Relaxed point defects in InGa3Sb3As (Pmn21)

Each is one defect in a periodic cell, named by the atoms that it adds and removes. Nearby atoms may have rearranged, and its site needn't be the most stable one. Unless it was free, the lattice is the bulk crystal's, which may come from another functional.

One interstitial As atom (As7Ga18In6Sb18, charge -1), loosely relaxed in r2SCAN+rVV10:
49
Lattice="0 7.4518 -7.0826 8.5683 0 -7.0826 -8.5683 -7.4518 -7.0826" pbc="T T T"
Sb 0.313 -1.489 -18.375
Ga 0.02 0.969 -17.382
Sb -2.223 -2.11 -15.265
As 0.008 -5.919 -15.086
Sb 2.272 -2.444 -14.992
As 0.057 1.53 -15.015
Sb 6.398 5.039 -14.997
Sb 4.34 1.232 -14.897
Sb -4.328 1.23 -14.75
Ga -1.947 -4.516 -14.287
In 0.048 -0.94 -14.154
Ga -2.048 2.526 -14.156
Ga 2.132 2.579 -14.173
Ga -4.336 -1.274 -13.953
As -1.171 -3.997 -12.017
Sb -2.076 -6.446 -11.832
As 4.262 5.857 -11.552
Sb 1.829 -4.933 -11.471
As 4.292 -1.404 -11.465
As -4.277 -1.324 -11.487
Sb 6.546 2.42 -11.506
Sb -2.082 2.539 -11.486
Sb 2.079 2.461 -11.515
Sb 0.025 -1.016 -11.337
Ga 6.435 4.948 -10.784
Ga -2.225 -2.294 -10.688
Ga 2.183 -2.435 -10.645
In -4.405 1.176 -10.649
Ga 2.237 4.878 -10.61
Ga -6.08 -2.688 -10.541
In 4.301 1.066 -10.526
In -4.352 -6.642 -10.405
Ga 0.008 1.413 -10.389
Sb -2.218 -2.471 -8.017
Sb 2.27 -2.397 -7.993
Sb 2.166 4.996 -7.966
As 0.024 1.443 -7.93
Sb 4.409 1.353 -7.713
In 0.001 -1.052 -7.068
Ga -2.025 2.542 -7.069
Ga 2.084 2.525 -7.078
Ga -6.556 -4.897 -7.026
In -0.007 6.556 -6.958
Ga -4.226 -1.225 -6.853
Ga 4.312 -1.178 -6.892
Sb 2.218 2.381 -4.421
Sb 0.042 -1.19 -4.246
Ga -2.199 -2.439 -3.5
Ga 0.094 1.305 -3.365

One interstitial As atom (As7Ga18In6Sb18, charge -3), loosely relaxed in r2SCAN+rVV10:
49
Lattice="0 7.4518 -7.0826 8.5683 0 -7.0826 -8.5683 -7.4518 -7.0826" pbc="T T T"
Sb -0.352 -1.848 -18.255
Ga 0.165 0.701 -17.541
Sb -2.233 -2.622 -15.059
As 0.039 1.321 -15.124
As 0.053 -6.126 -15.008
Sb 4.279 1.223 -14.991
Sb 6.38 5.001 -15.048
Sb -4.295 1.126 -14.826
Ga -2.031 -5.087 -14.165
In 0.03 -1.142 -14.207
Ga -2.039 2.447 -14.249
Ga 2.04 2.475 -14.22
Ga -4.15 -1.346 -13.808
As 4.469 -1.254 -11.693
As -6.416 -0.03 -11.718
Sb -2.165 2.646 -11.571
Sb -1.866 -5.347 -11.522
Sb 1.58 -4.406 -11.522
Sb 1.886 2.546 -11.526
Sb 6.375 2.451 -11.496
As 4.015 6.098 -11.493
As -3.581 -1.391 -11.424
Sb 0.153 -1.123 -11.365
Ga -1.775 -2.837 -10.765
Ga -5.809 -2.224 -10.773
Ga 2.497 -2.173 -10.735
In -4.603 1.546 -10.715
In -4.336 -6.322 -10.599
In 4.132 1.103 -10.639
Ga 5.873 4.854 -10.604
Ga 2.067 5.001 -10.555
Ga -0.211 1.324 -10.451
Sb -6.307 -2.505 -8.155
Sb -2.123 -2.554 -8.1
Sb 2.254 -2.491 -8.068
As -0.041 1.428 -7.965
Sb 2.269 4.97 -7.893
Sb 4.248 1.128 -7.812
Ga -4.251 -1.303 -7.104
In 0.027 -1.075 -7.098
Ga -2.1 2.519 -7.084
Ga 2.031 2.483 -7.086
Ga -6.521 -4.921 -6.994
Ga 4.249 -1.334 -6.876
In 0.049 6.334 -6.791
Sb 2.096 2.701 -4.436
Sb -0.012 -1.04 -4.264
Ga -2.189 -2.35 -3.553
Ga 0.027 1.459 -3.32

One interstitial As atom (As7Ga18In6Sb18, charge +2, atomic moments summing to 0.5 μB), loosely relaxed in r2SCAN+rVV10:
49
Lattice="0 7.4518 -7.0826 8.5683 0 -7.0826 -8.5683 -7.4518 -7.0826" pbc="T T T"
Sb -0.007 -1.229 -18.414
Ga 0.026 1.237 -17.527
As -0.12 -6.121 -15.074
Sb -2.219 -2.547 -15.057
Sb 2.196 -2.491 -15.098
As 0.155 1.272 -15.066
Sb 6.335 4.961 -15.066
Sb 4.334 1.324 -14.959
Sb -4.303 1.073 -14.929
Ga -1.838 2.328 -14.193
Ga -2.113 -5 -14.146
Ga 2.083 2.491 -14.137
In -0.062 -1.113 -14.01
Ga -4.279 -1.403 -13.915
Sb -2.058 -5.042 -11.5
Sb 2.053 -4.98 -11.51
As -4.285 -1.463 -11.475
As 4.29 -1.368 -11.454
Sb -2.03 2.447 -11.533
Sb 2.059 2.453 -11.498
Sb 6.499 2.468 -11.519
As 4.291 5.989 -11.51
Sb -0.026 -1.233 -11.228
In -4.311 -6.429 -10.675
Ga -2.26 -2.582 -10.659
Ga -6.335 -2.539 -10.685
In -4.271 1.037 -10.68
Ga 2.241 -2.489 -10.63
In 4.294 1.098 -10.555
Ga 2.27 4.92 -10.628
Ga 6.345 4.93 -10.634
Ga 0.008 1.268 -10.405
Sb -2.165 -2.504 -8.001
Sb 2.2 -2.511 -7.977
As 0.012 1.407 -7.956
Sb 2.239 4.933 -7.978
Sb 4.254 1.164 -7.765
Ga -6.716 -5.084 -7.078
Ga -2.001 2.524 -7.076
Ga 2.049 2.476 -7.081
In 0.001 6.33 -7.061
In 0.072 -1.011 -6.965
Ga 4.266 -1.311 -6.886
As -4.27 -3.739 -6.835
Ga -4.289 -1.045 -6.824
Sb 2.029 2.446 -4.43
Sb 0.019 -1.223 -4.194
Ga -2.212 -2.51 -3.554
Ga -0.025 1.266 -3.356

One interstitial As atom (As7Ga18In6Sb18, charge -2, atomic moments summing to 0.5 μB), loosely relaxed in r2SCAN+rVV10:
49
Lattice="0 7.4518 -7.0826 8.5683 0 -7.0826 -8.5683 -7.4518 -7.0826" pbc="T T T"
Sb -0.326 -1.679 -18.412
Ga 0.035 0.762 -17.465
As 0.067 -6.049 -15.079
As 0.042 1.377 -15.085
Sb -2.18 -2.582 -15.025
Sb 6.411 4.995 -15.046
Sb -4.273 1.171 -14.854
Sb 4.365 1.211 -14.899
In 0.049 -1.085 -14.152
Ga -2.029 2.467 -14.231
Ga 2.08 2.455 -14.214
Ga -2.005 -5.059 -14.139
Ga -4.181 -1.31 -13.931
Sb 1.235 -4.272 -11.855
As -6.473 0.613 -11.7
As 4.396 -1.373 -11.607
Sb -2.135 2.578 -11.559
Sb -1.936 -5.224 -11.483
As -3.925 -1.576 -11.511
Sb 6.39 2.363 -11.492
Sb 1.969 2.487 -11.53
As 4.139 6.024 -11.471
Sb 0.128 -1.123 -11.325
Ga -6.244 -2.168 -10.836
Ga -1.918 -2.708 -10.703
Ga 2.442 -2.367 -10.652
In -4.332 -6.38 -10.608
In -4.184 0.94 -10.597
In 4.16 1.007 -10.592
Ga 6.022 4.754 -10.559
Ga 2.149 4.952 -10.586
Ga -0.122 1.355 -10.424
Sb -6.3 -2.344 -8.198
Sb -2.147 -2.523 -8.041
Sb 2.282 -2.516 -8.011
As 0.019 1.425 -7.948
Sb 2.273 4.955 -7.917
Sb 4.286 1.134 -7.772
Ga -6.479 -4.791 -7.191
In 0.044 -1.077 -7.095
Ga -2.02 2.53 -7.054
Ga -4.241 -1.292 -7.005
Ga 2.068 2.476 -7.031
In 0.073 6.429 -6.953
Ga 4.297 -1.337 -6.853
Sb 2.073 2.625 -4.392
Sb 0.006 -1.151 -4.271
Ga -2.198 -2.419 -3.541
Ga 0.018 1.351 -3.373

One interstitial Sb atom (As6Ga18In6Sb19, charge +1), relaxed in r2SCAN+rVV10:
49
Lattice="0 7.4518 -7.0826 8.5683 0 -7.0826 -8.5683 -7.4518 -7.0826" pbc="T T T"
Sb 1.951 1.203 -19.089
Sb -0.041 -1.27 -18.304
Ga -0.014 1.273 -17.433
As -0.117 -6.11 -15.158
Sb -2.258 -2.503 -15.062
Sb 6.36 5.008 -15.073
Sb 2.188 -2.474 -14.959
Sb -4.186 1.094 -15.022
As 0 1.445 -15.007
Sb 4.248 1.269 -14.924
Ga -2.064 -4.943 -14.178
Ga -2.084 2.531 -14.185
Ga 2.027 2.553 -14.188
In -0.083 -1.03 -14.142
Ga -4.305 -1.315 -13.953
Sb 6.534 2.583 -11.603
As 4.266 6.016 -11.572
Sb -1.966 -4.965 -11.543
As -4.179 -1.546 -11.497
As 4.379 -1.04 -11.474
Sb -2.128 2.631 -11.53
Sb 2.027 2.586 -11.539
Sb -0.062 -1.06 -11.341
In -4.195 -6.417 -10.747
Ga 2.263 -2.109 -10.693
Ga -6.274 -2.524 -10.632
Ga -2.145 -2.544 -10.597
In -4.18 0.936 -10.593
Ga 2.209 5.045 -10.632
Ga 6.27 4.955 -10.624
In 4.322 1.389 -10.533
Ga -0.039 1.414 -10.438
Sb 2.205 -2.472 -8.07
Sb -2.244 -2.451 -7.961
As -0.003 1.456 -7.98
Sb 2.204 4.984 -7.97
Sb 4.261 1.22 -7.754
Ga -6.535 -5.174 -7.451
Ga -2.074 2.537 -7.165
In 0.011 -1.024 -7.132
Ga 2.026 2.53 -7.072
Ga 4.255 -1.298 -6.954
In 0.008 6.386 -6.979
Ga -4.261 -1.166 -6.871
Sb -5.199 -3.788 -5.289
Sb 2.096 2.461 -4.414
Sb 0.007 -1.137 -4.324
Ga -2.23 -2.311 -3.552
Ga -0.034 1.311 -3.442

One interstitial Sb atom (As6Ga18In6Sb19, charge +3), relaxed in r2SCAN+rVV10:
49
Lattice="0 7.4518 -7.0826 8.5683 0 -7.0826 -8.5683 -7.4518 -7.0826" pbc="T T T"
Sb 0.001 -1.255 -18.448
Ga -0.06 1.182 -17.549
As -0.139 -6.088 -15.115
Sb -2.237 -2.522 -15.081
Sb 2.227 -2.471 -15.084
As 0.18 1.26 -15.114
Sb 4.333 1.393 -14.976
Sb 6.339 4.995 -15.048
Sb -4.268 1.148 -14.869
Ga -2.14 -4.982 -14.192
Ga -1.807 2.345 -14.246
Ga 2.062 2.522 -14.179
In -0.047 -1.142 -14.086
Ga -4.286 -1.347 -13.959
Sb 6.496 2.49 -11.553
Sb -2.062 -4.986 -11.532
Sb 2.015 -4.956 -11.536
As -4.285 -1.455 -11.514
As 4.281 -1.43 -11.524
Sb -1.991 2.458 -11.535
Sb 2.063 2.516 -11.544
As 4.291 6.044 -11.478
Sb -0.055 -1.177 -11.288
Ga -6.318 -2.527 -10.688
Ga -2.259 -2.527 -10.651
In -4.28 1.019 -10.666
In -4.287 -6.374 -10.626
Ga 2.178 -2.442 -10.596
In 4.284 1.145 -10.6
Ga 2.261 4.985 -10.622
Ga 6.331 4.954 -10.645
Ga 0.108 1.269 -10.38
Sb -2.191 -2.513 -7.97
Sb 2.201 -2.477 -7.959
As 0.014 1.413 -7.955
Sb 2.231 4.944 -7.986
Sb 4.25 1.133 -7.806
Ga -6.724 -5.05 -7.167
Ga 2.061 2.481 -7.103
Ga -1.99 2.555 -7.101
In 0.014 6.372 -7.096
Ga -4.289 -1.005 -6.977
In 0.024 -1.03 -7.014
Ga 4.267 -1.31 -6.851
Sb -4.27 -3.749 -6.069
Sb 2.057 2.462 -4.448
Sb 0.026 -1.179 -4.233
Ga -2.166 -2.466 -3.52
Ga -0.018 1.301 -3.399

One interstitial Sb atom (As6Ga18In6Sb19, charge -1), relaxed in r2SCAN+rVV10:
49
Lattice="0 7.4518 -7.0826 8.5683 0 -7.0826 -8.5683 -7.4518 -7.0826" pbc="T T T"
Sb -0.023 -1.251 -18.37
Ga 0.028 1.271 -17.56
Sb 2.223 -2.516 -15.059
Sb -2.256 -2.449 -15.061
As -0.031 1.501 -15.101
Sb 6.324 4.98 -15.084
As -0.055 -6.016 -15.015
Sb -4.329 1.162 -14.874
Sb 4.224 1.201 -14.804
In 0.014 -0.987 -14.229
Ga -2.096 2.484 -14.193
Ga -2.113 -4.929 -14.138
Ga 1.986 2.566 -14.143
Ga -4.316 -1.289 -13.932
Sb -0.226 -2.69 -11.853
Sb 1.34 -0.178 -11.675
As 4.321 6.074 -11.618
Sb -2.167 -5.155 -11.489
Sb 2.182 -5.094 -11.504
As -4.328 -1.48 -11.481
As 4.438 -1.497 -11.461
Sb -2.073 2.414 -11.527
Sb 6.385 2.482 -11.47
Sb 2.077 2.847 -11.5
Ga 2.308 -2.556 -10.655
In 4.108 1.029 -10.653
In -4.403 -6.47 -10.585
Ga -6.363 -2.527 -10.62
Ga 6.278 4.956 -10.627
Ga 2.311 5.26 -10.577
Ga -2.408 -2.652 -10.541
In -4.235 0.934 -10.517
Ga 0.05 1.591 -10.357
Sb 2.133 -2.452 -8.057
Sb -2.276 -2.48 -7.931
As -0.083 1.49 -7.928
Sb 2.177 5.016 -7.943
Sb 4.216 1.249 -7.847
Ga -6.557 -4.977 -7.061
In -0.047 -1.003 -7.124
Ga 1.989 2.519 -7.086
Ga 4.207 -1.24 -7.018
Ga -2.13 2.549 -7.027
In -0.061 6.419 -7.015
Ga -4.325 -1.28 -6.819
Sb 1.994 2.47 -4.427
Sb 0.032 -1.13 -4.287
Ga -2.089 -2.57 -3.592
Ga -0.094 1.331 -3.328

One interstitial Sb atom (As6Ga18In6Sb19, charge -3), loosely relaxed in r2SCAN+rVV10:
49
Lattice="0 7.4518 -7.0826 8.5683 0 -7.0826 -8.5683 -7.4518 -7.0826" pbc="T T T"
Sb -0.066 -1.312 -18.331
Ga 0.029 1.222 -17.491
As -0.013 -6.01 -15.115
As 0.006 1.444 -15.076
Sb -2.216 -2.44 -14.966
Sb 2.305 -2.444 -14.952
Sb -4.235 1.148 -14.992
Sb 4.278 1.352 -14.875
Sb 6.341 5.107 -14.929
Ga -2.061 -4.95 -14.209
Ga 1.998 2.612 -14.218
Ga -2.123 2.526 -14.114
In 0.047 -1.023 -14.049
Ga -4.305 -1.263 -13.868
Sb -6.522 1.194 -12.016
Sb -1.811 1.028 -11.939
Sb -2.015 -5.05 -11.555
As 4.863 -1.006 -11.583
Sb 1.816 2.701 -11.536
As 4.289 6.064 -11.476
As -4.235 -1.665 -11.428
Sb 6.232 2.477 -11.399
Sb 0.231 -1.137 -11.243
Ga 2.565 -2.358 -10.823
In -4.331 -6.361 -10.708
Ga -2.009 -2.568 -10.704
Ga 2.19 5.134 -10.656
Ga -6.331 -2.585 -10.536
In -4.198 0.868 -10.509
In 3.866 1.156 -10.509
Ga 6.273 4.926 -10.534
Ga -1.959 4.509 -10.386
Ga -0.495 2.52 -10.265
Sb 2.263 -2.406 -8.095
Sb -2.172 -2.463 -8.029
As -0.117 1.571 -7.987
Sb 2.215 5.04 -7.974
Sb 4.165 1.273 -7.713
Ga -6.441 -4.959 -7.175
In 0.04 -0.966 -7.17
Ga 1.913 2.598 -7.052
In 0.048 6.488 -6.963
Ga -4.176 -1.135 -6.9
Ga -2.1 2.645 -6.949
Ga 4.215 -1.227 -6.84
Sb -4.097 -3.872 -4.711
Sb 1.898 2.438 -4.402
Sb -0.127 -1.21 -4.325
Ga -0.212 1.24 -3.389

One interstitial Sb atom (As6Ga18In6Sb19, charge +2, atomic moments summing to 0.5 μB), relaxed in r2SCAN+rVV10:
49
Lattice="0 7.4518 -7.0826 8.5683 0 -7.0826 -8.5683 -7.4518 -7.0826" pbc="T T T"
Sb 0.009 -1.26 -18.437
Ga -0.021 1.181 -17.529
As -0.161 -6.105 -15.112
Sb -2.235 -2.527 -15.075
Sb 2.25 -2.494 -15.073
As 0.186 1.257 -15.091
Sb 6.334 4.989 -15.065
Sb 4.334 1.417 -14.99
Sb -4.272 1.145 -14.897
Ga -1.832 2.336 -14.272
Ga -2.134 -4.979 -14.169
Ga 2.07 2.53 -14.17
In -0.025 -1.158 -14.087
Ga -4.283 -1.338 -13.96
Sb 2.022 -4.969 -11.565
Sb -1.996 2.454 -11.55
Sb -2.033 -4.989 -11.516
As -4.282 -1.473 -11.511
As 4.284 -1.365 -11.522
Sb 2.061 2.535 -11.531
Sb 6.482 2.495 -11.547
As 4.294 6.037 -11.497
Sb -0.041 -1.181 -11.283
Ga -6.309 -2.54 -10.666
In -4.28 1.013 -10.681
In -4.273 -6.382 -10.644
Ga -2.252 -2.531 -10.641
Ga 2.206 -2.449 -10.624
In 4.271 1.161 -10.561
Ga 2.257 4.994 -10.619
Ga 6.331 4.953 -10.641
Ga 0.09 1.276 -10.382
Sb -2.216 -2.51 -7.965
Sb 2.203 -2.477 -7.982
Sb 2.233 4.947 -7.978
As 0.013 1.416 -7.949
Sb 4.242 1.171 -7.77
Ga -6.709 -5.085 -7.21
Ga 2.046 2.493 -7.076
Ga -1.994 2.556 -7.099
In 0.002 6.361 -7.09
Ga -4.288 -0.988 -6.985
In 0.014 -1.039 -7.031
Ga 4.264 -1.3 -6.873
Sb -4.268 -3.75 -6.058
Sb 2.047 2.452 -4.427
Sb 0.016 -1.182 -4.244
Ga -2.19 -2.466 -3.542
Ga -0.037 1.291 -3.394

One interstitial Sb atom (As6Ga18In6Sb19, charge -2, atomic moments summing to 0.5 μB), loosely relaxed in r2SCAN+rVV10:
49
Lattice="0 7.4518 -7.0826 8.5683 0 -7.0826 -8.5683 -7.4518 -7.0826" pbc="T T T"
Sb 2.057 1.49 -18.968
Sb 0.025 -1.224 -18.356
Ga -0.016 1.26 -17.426
As -0.057 -6.007 -15.12
Sb 2.303 -2.475 -14.96
Sb -2.198 -2.432 -15.017
Sb -4.233 1.148 -14.985
As 0.04 1.403 -15.02
Sb 6.325 5.111 -14.944
Sb 4.28 1.275 -14.826
Ga -2.087 -4.925 -14.201
Ga 2.018 2.592 -14.17
Ga -2.089 2.466 -14.125
In 0.054 -1.081 -14.014
Ga -4.291 -1.28 -13.926
Sb -1.797 1.009 -11.912
Sb -2.039 -5.044 -11.544
As -4.237 -1.732 -11.48
Sb 6.33 2.556 -11.468
Sb 1.832 2.691 -11.514
As 4.304 6.082 -11.513
As 4.556 -1.162 -11.443
Sb 0.218 -1.215 -11.207
In -4.342 -6.366 -10.7
Ga -2.033 -2.585 -10.651
Ga 2.495 -2.531 -10.725
Ga 2.21 5.148 -10.702
In 4.025 1.264 -10.555
Ga 6.322 5.003 -10.59
Ga -6.322 -2.594 -10.543
In -4.183 0.688 -10.448
Ga -1.979 4.711 -10.437
Ga -0.544 2.621 -10.313
Sb 2.251 -2.436 -8.052
As -0.106 1.604 -8.057
Sb -2.182 -2.488 -7.956
Sb 2.205 5.065 -8.018
Sb 4.164 1.299 -7.745
Ga -6.474 -5.002 -7.258
In 0.028 -0.925 -7.212
Ga 1.911 2.623 -7.091
Ga -2.087 2.633 -7.018
In 0.022 6.483 -7.01
Ga 4.22 -1.195 -6.878
Ga -4.2 -1.204 -6.81
Sb -4.083 -4.076 -4.646
Sb -0.08 -1.123 -4.366
Sb 1.922 2.458 -4.433
Ga -0.171 1.289 -3.394

One interstitial Sb atom (As6Ga18In6Sb19, charge -4, atomic moments summing to 0.5 μB), relaxed in r2SCAN+rVV10:
49
Lattice="0 7.4518 -7.0826 8.5683 0 -7.0826 -8.5683 -7.4518 -7.0826" pbc="T T T"
Sb 1.944 2.007 -18.67
Sb -0.032 -1.371 -18.366
Ga -0.121 1.054 -17.46
As -0.009 -5.974 -15.119
As -0.041 1.452 -15.06
Sb 4.294 1.536 -15.06
Sb -2.159 -2.46 -15.008
Sb 2.342 -2.435 -14.938
Sb -4.284 1.182 -14.882
Sb 6.383 5.108 -14.873
Ga -2.095 -4.975 -14.21
Ga 1.978 2.588 -14.15
In 0.067 -1.002 -14.046
Ga -2.163 2.602 -14.038
Ga -4.264 -1.31 -13.923
As 5.17 -0.642 -11.858
Sb -1.761 1.036 -11.937
Sb -2.071 -5.057 -11.543
As -4.278 -1.65 -11.476
Sb 2.051 2.623 -11.489
As 4.357 6.102 -11.469
Sb 0.312 -1.27 -11.253
Sb 6.001 2.299 -11.342
Ga 2.304 -2.965 -10.705
Ga -2.045 -2.544 -10.742
In -4.224 0.93 -10.711
Ga 2.259 5.118 -10.699
In -4.381 -6.341 -10.619
Ga 6.316 4.801 -10.616
Ga -6.319 -2.588 -10.51
In 3.042 0.135 -10.417
Ga -0.302 2.463 -10.301
Ga -1.698 4.451 -10.267
Sb -2.187 -2.441 -8.086
Sb 2.266 -2.437 -8.037
As -0.088 1.568 -7.973
Sb 2.228 5.024 -8.006
Sb 4.174 1.258 -7.914
In 0.025 -0.973 -7.188
Ga -6.503 -4.967 -7.102
Ga -4.143 -0.932 -7.071
Ga 1.984 2.563 -7.07
In 0.067 6.508 -7.001
Ga -2.055 2.634 -6.85
Ga 4.249 -1.149 -6.843
Sb -3.866 -3.28 -4.681
Sb 1.896 2.463 -4.408
Sb -0.065 -1.188 -4.325
Ga -0.264 1.316 -3.437

One interstitial Ga atom (As6Ga19In6Sb18, charge +3), relaxed in r2SCAN+rVV10:
49
Lattice="0 7.4518 -7.0826 8.5683 0 -7.0826 -8.5683 -7.4518 -7.0826" pbc="T T T"
Sb 0.041 -1.137 -18.36
Ga 0.052 1.334 -17.166
As -0.006 -5.954 -15.261
Sb -2.188 -2.41 -15.121
Sb 2.236 -2.438 -15.083
Sb 6.285 4.93 -15.048
Sb -4.225 1.153 -14.889
Sb 4.289 1.176 -14.88
As 0.021 1.454 -14.794
Ga -2.138 -4.898 -14.348
In 0.023 -1.069 -14.109
Ga -2.087 2.524 -14.083
Ga 2.121 2.52 -14.094
Ga -4.263 -1.29 -13.972
Ga 0.049 -6.25 -12.745
Sb 6.482 2.495 -11.559
Sb -2.031 -5 -11.502
Sb 2.115 -4.996 -11.482
As -4.203 -1.505 -11.532
As 4.306 -1.441 -11.537
Sb -2.096 2.474 -11.46
Sb 2.091 2.497 -11.466
As 4.263 6.029 -11.53
Sb 0.041 -1.166 -11.326
Ga -6.257 -2.494 -10.665
Ga 6.319 4.983 -10.71
In -4.286 -6.433 -10.627
Ga -2.123 -2.473 -10.628
Ga 2.258 -2.43 -10.64
In -4.237 0.941 -10.593
In 4.298 1.028 -10.639
Ga 2.249 4.965 -10.626
Ga 0.014 1.322 -10.434
Sb -2.221 -2.52 -7.99
Sb 2.25 -2.514 -7.997
As 0.01 1.389 -7.979
Sb 2.301 4.93 -7.979
Sb 4.266 1.161 -7.83
In 0.003 6.32 -7.374
Ga -6.445 -4.934 -7.268
In 0.011 -1.094 -7.141
Ga -2.039 2.451 -7.124
Ga 2.034 2.463 -7.116
Ga -4.254 -1.283 -6.907
Ga 4.258 -1.275 -6.895
Sb 2.106 2.499 -4.475
Sb -0.003 -1.288 -4.323
Ga 0.014 1.222 -3.643
Ga -2.241 -2.501 -3.536

One interstitial In atom (As6Ga18In7Sb18, charge +3), relaxed in r2SCAN+rVV10:
49
Lattice="0 7.4518 -7.0826 8.5683 0 -7.0826 -8.5683 -7.4518 -7.0826" pbc="T T T"
Sb 0.026 -1.236 -18.147
Ga 0.022 1.306 -17.141
As 0.023 -5.651 -15.382
Sb -2.209 -2.366 -15.065
Sb 6.304 4.981 -15.062
Sb 2.267 -2.391 -15.034
Sb -4.217 1.197 -14.867
Sb 4.32 1.231 -14.863
As 0.043 1.502 -14.775
Ga -2.155 -4.837 -14.264
In 0.03 -1.021 -14.095
Ga -2.063 2.546 -14.066
Ga 2.143 2.557 -14.085
Ga -4.273 -1.228 -13.913
In 0.01 -6.617 -12.904
Sb 6.439 2.451 -11.563
As -4.245 -1.535 -11.485
As 4.269 -1.475 -11.534
Sb -2.126 2.399 -11.456
Sb 2.091 2.445 -11.467
As 4.303 6.018 -11.528
Sb -2.032 -5.016 -11.448
Sb 2.076 -5.032 -11.44
Sb 0.02 -1.191 -11.311
Ga 6.304 4.919 -10.654
In -4.273 -6.45 -10.596
Ga -6.265 -2.581 -10.604
Ga -2.149 -2.487 -10.597
Ga 2.228 -2.476 -10.624
In -4.287 0.916 -10.565
In 4.28 0.973 -10.618
Ga 2.332 4.895 -10.628
Ga 0.002 1.298 -10.428
In 0.024 6.473 -8.233
Sb -2.211 -2.488 -7.951
Sb 2.28 -2.473 -7.973
As 0.027 1.429 -7.974
Sb 2.325 4.981 -7.977
Sb 4.276 1.213 -7.823
Ga -6.382 -4.863 -7.154
In 0.029 -1.054 -7.158
Ga -2.005 2.505 -7.12
Ga 2.041 2.51 -7.112
Ga -4.233 -1.221 -6.885
Ga 4.288 -1.219 -6.882
Sb 2.106 2.434 -4.477
Sb -0.008 -1.395 -4.314
Ga -0.017 1.178 -3.698
Ga -2.318 -2.592 -3.546

One interstitial In atom (As6Ga18In7Sb18, charge +1), relaxed in r2SCAN+rVV10:
49
Lattice="0 7.4518 -7.0826 8.5683 0 -7.0826 -8.5683 -7.4518 -7.0826" pbc="T T T"
Sb 0.015 -1.201 -18.433
Ga 0.005 1.268 -17.54
In 4.284 3.6 -16.637
As 0.006 -6.008 -15.075
Sb -2.226 -2.525 -15.129
Sb 2.229 -2.496 -15.081
As -0.025 1.397 -15.09
Sb 6.442 5.046 -15.058
Sb 4.283 1.134 -14.912
Sb -4.29 1.16 -14.923
Ga -2.069 -4.973 -14.209
In -0.027 -1.077 -14.242
Ga -2.077 2.469 -14.225
Ga 2.001 2.472 -14.209
Ga -4.283 -1.325 -14.071
Sb -2.03 -4.981 -11.561
Sb 2.05 -4.988 -11.551
As -4.295 -1.615 -11.621
Sb -2.074 2.473 -11.553
Sb 2.071 2.509 -11.562
Sb 6.506 2.468 -11.563
As 4.325 6.044 -11.57
As 4.276 -1.461 -11.505
Sb -0.118 -1.077 -11.432
In -4.261 -6.383 -10.658
Ga -6.346 -2.534 -10.653
Ga -2.218 -2.52 -10.668
Ga 2.039 -2.403 -10.715
In -4.29 0.816 -10.736
In 4.28 1.056 -10.657
Ga 6.349 4.947 -10.7
Ga 2.306 4.98 -10.694
Ga 0.017 1.358 -10.461
Sb -2.24 -2.516 -8.013
Sb 2.114 -2.456 -7.988
As 0.003 1.453 -8.013
Sb 2.227 4.939 -8.046
Sb 4.276 1.19 -7.852
Ga -6.51 -4.96 -7.134
In -0.098 -0.982 -7.102
Ga -2.041 2.515 -7.129
Ga 2.052 2.492 -7.124
In 0.113 6.463 -7.057
Ga 4.26 -1.277 -6.956
Ga -4.291 -1.356 -6.879
Sb 2.065 2.47 -4.472
Sb 0.113 -1.112 -4.311
Ga -2.054 -2.402 -3.614
Ga 0.011 1.328 -3.365

One interstitial In atom (As6Ga18In7Sb18, charge +2, atomic moments summing to 0.5 μB), loosely relaxed in r2SCAN+rVV10:
49
Lattice="0 7.4518 -7.0826 8.5683 0 -7.0826 -8.5683 -7.4518 -7.0826" pbc="T T T"
Sb 0.033 -1.345 -18.183
Ga 0.005 1.226 -17.189
As 0.026 -5.557 -15.433
Sb 6.334 4.99 -15.059
Sb -2.225 -2.361 -15.041
Sb 2.281 -2.388 -15.014
Sb -4.237 1.204 -14.869
Sb 4.328 1.228 -14.871
As 0.044 1.479 -14.814
Ga -2.138 -4.827 -14.229
In 0.028 -1.031 -14.088
Ga -2.058 2.531 -14.086
Ga 2.133 2.536 -14.093
Ga -4.285 -1.224 -13.897
In -0.016 -6.667 -12.943
Sb 6.418 2.45 -11.575
Sb -2.042 -5.002 -11.454
As -4.264 -1.508 -11.463
As 4.259 -1.484 -11.515
Sb -2.114 2.402 -11.469
Sb 2.089 2.444 -11.47
As 4.327 6.015 -11.533
Sb 2.049 -5.03 -11.445
Sb 0.012 -1.206 -11.296
In -4.265 -6.454 -10.595
Ga -6.263 -2.597 -10.567
Ga -2.179 -2.491 -10.581
Ga 2.223 -2.5 -10.601
In -4.301 0.951 -10.571
In 4.279 0.963 -10.609
Ga 2.338 4.907 -10.649
Ga 6.305 4.891 -10.609
Ga 0.003 1.286 -10.425
In 0.037 6.529 -8.266
Sb 2.277 -2.481 -7.951
As 0.032 1.438 -7.966
Sb 2.322 4.988 -7.997
Sb -2.196 -2.484 -7.933
Sb 4.295 1.214 -7.824
Ga -6.404 -4.853 -7.127
In 0.037 -1.043 -7.137
Ga -2.013 2.517 -7.124
Ga 2.062 2.52 -7.129
Ga -4.228 -1.221 -6.868
Ga 4.304 -1.225 -6.888
Sb 2.136 2.442 -4.497
Sb -0.008 -1.354 -4.291
Ga -0.008 1.238 -3.717
Ga -2.312 -2.589 -3.54
